Relaxed surfaces of VTi5C3 (C2/m)

Miller indices refer to the conventional cell with roughly a = 5.3 Å, b = 9.1 Å, c = 9.7 Å, beta = 100.4°. A slab's termination, or an adsorbate's site, needn't be the most stable one. Unless it was free, the lattice is the bulk crystal's, which may come from another functional.

A (001) slab (6 C, 10 Ti and 2 V atoms), relaxed in RPBE:
18
Lattice="5.2906 0 0 2.6453 4.6449 0 0 0 21.7469" pbc="T T F"
Ti 2.921 0 7.388
Ti 5.547 1.589 7.391
Ti 2.902 3.056 7.391
C 4.694 0 8.47
C 2.016 1.528 8.514
C 4.661 3.117 8.514
V 1.121 0 9.569
Ti 3.81 1.519 9.685
Ti 6.456 3.126 9.685
Ti 1.831 1.519 12.061
Ti 4.476 3.126 12.061
V 4.52 0 12.178
C 3.625 1.528 13.233
C 6.271 3.117 13.233
C 0.947 0 13.277
Ti 2.721 0 14.359
Ti 5.385 1.589 14.356
Ti 2.74 3.056 14.356

A (001) slab with H added as an adsorbate (18 C, 1 H, 30 Ti and 6 V atoms), relaxed in RPBE with the first 27 atoms held:
55
Lattice="7.9359 4.6449 0 -7.9359 4.6449 0 0 0 21.7469" pbc="T T F"
Ti 0.257 1.589 6.141
Ti -2.389 3.056 6.141
Ti 2.902 3.056 6.141
Ti -5.015 4.645 6.138
Ti 0.275 4.645 6.138
Ti 5.566 4.645 6.138
Ti -2.389 6.234 6.141
Ti 2.902 6.234 6.141
Ti 0.257 7.701 6.141
C -3.242 4.645 7.22
C 2.049 4.645 7.22
C 7.34 4.645 7.22
C 2.016 1.528 7.264
C -0.629 3.117 7.264
C 4.661 3.117 7.264
C -0.629 6.173 7.264
C 4.661 6.173 7.264
C 2.016 7.762 7.264
V -6.815 4.645 8.319
V -1.524 4.645 8.319
V 3.767 4.645 8.319
Ti -1.48 1.519 8.435
Ti -4.126 3.126 8.435
Ti 1.165 3.126 8.435
Ti -4.126 6.164 8.435
Ti 1.165 6.164 8.435
Ti -1.48 7.771 8.435
Ti 1.812 1.531 10.825
Ti -0.823 3.124 10.823
Ti 4.463 3.127 10.807
Ti -0.837 6.157 10.821
Ti 4.479 6.16 10.819
Ti 1.819 7.773 10.805
V 1.858 4.63 10.937
V 7.14 4.65 10.939
V -3.419 4.654 10.935
C -1.673 1.536 12.007
C -4.319 3.12 11.973
C 0.956 3.116 12.01
C -7.007 4.645 12.023
C -1.706 4.636 12.047
C 3.576 4.653 12.024
C -4.329 6.17 11.985
C 0.968 6.169 11.974
C -1.671 7.761 11.984
Ti 0.085 1.582 13.12
Ti -2.57 3.057 13.116
Ti 2.764 3.063 13.121
Ti -5.238 4.632 13.106
Ti 5.333 4.611 13.124
Ti 0.064 4.651 13.12
Ti 2.722 6.249 13.102
Ti -2.582 6.264 13.117
Ti 0.097 7.696 13.104
H 4.488 3.1 14.158

A (001) slab with H added as an adsorbate (18 C, 1 H, 30 Ti and 6 V atoms), relaxed in RPBE with the first 27 atoms held:
55
Lattice="7.9359 4.6449 0 -7.9359 4.6449 0 0 0 21.7469" pbc="T T F"
Ti 0.257 1.589 6.141
Ti -2.389 3.056 6.141
Ti 2.902 3.056 6.141
Ti -5.015 4.645 6.138
Ti 0.275 4.645 6.138
Ti 5.566 4.645 6.138
Ti -2.389 6.234 6.141
Ti 2.902 6.234 6.141
Ti 0.257 7.701 6.141
C -3.242 4.645 7.22
C 2.049 4.645 7.22
C 7.34 4.645 7.22
C 2.016 1.528 7.264
C -0.629 3.117 7.264
C 4.661 3.117 7.264
C -0.629 6.173 7.264
C 4.661 6.173 7.264
C 2.016 7.762 7.264
V -6.815 4.645 8.319
V -1.524 4.645 8.319
V 3.767 4.645 8.319
Ti -1.48 1.519 8.435
Ti -4.126 3.126 8.435
Ti 1.165 3.126 8.435
Ti -4.126 6.164 8.435
Ti 1.165 6.164 8.435
Ti -1.48 7.771 8.435
Ti 1.833 1.504 10.818
Ti -0.82 3.118 10.816
Ti 4.493 3.121 10.818
Ti -0.82 6.171 10.816
Ti 4.493 6.169 10.818
Ti 1.833 7.786 10.818
V -3.41 4.645 10.905
V 1.884 4.645 10.909
V 7.17 4.645 10.938
C -1.659 1.525 12.004
C -4.308 3.112 11.974
C 0.985 3.116 11.963
C -6.992 4.645 12.049
C -1.684 4.645 12.014
C 3.6 4.645 12.015
C -4.308 6.178 11.974
C 0.985 6.174 11.963
C -1.659 7.765 12.004
Ti 0.102 1.598 13.109
Ti -2.57 3.108 13.12
Ti 2.734 3.072 13.094
Ti -5.162 4.645 13.119
Ti 0.101 4.645 13.095
Ti 5.361 4.645 13.113
Ti -2.57 6.182 13.12
Ti 2.734 6.218 13.094
Ti 0.102 7.692 13.109
H -3.426 4.645 14.144
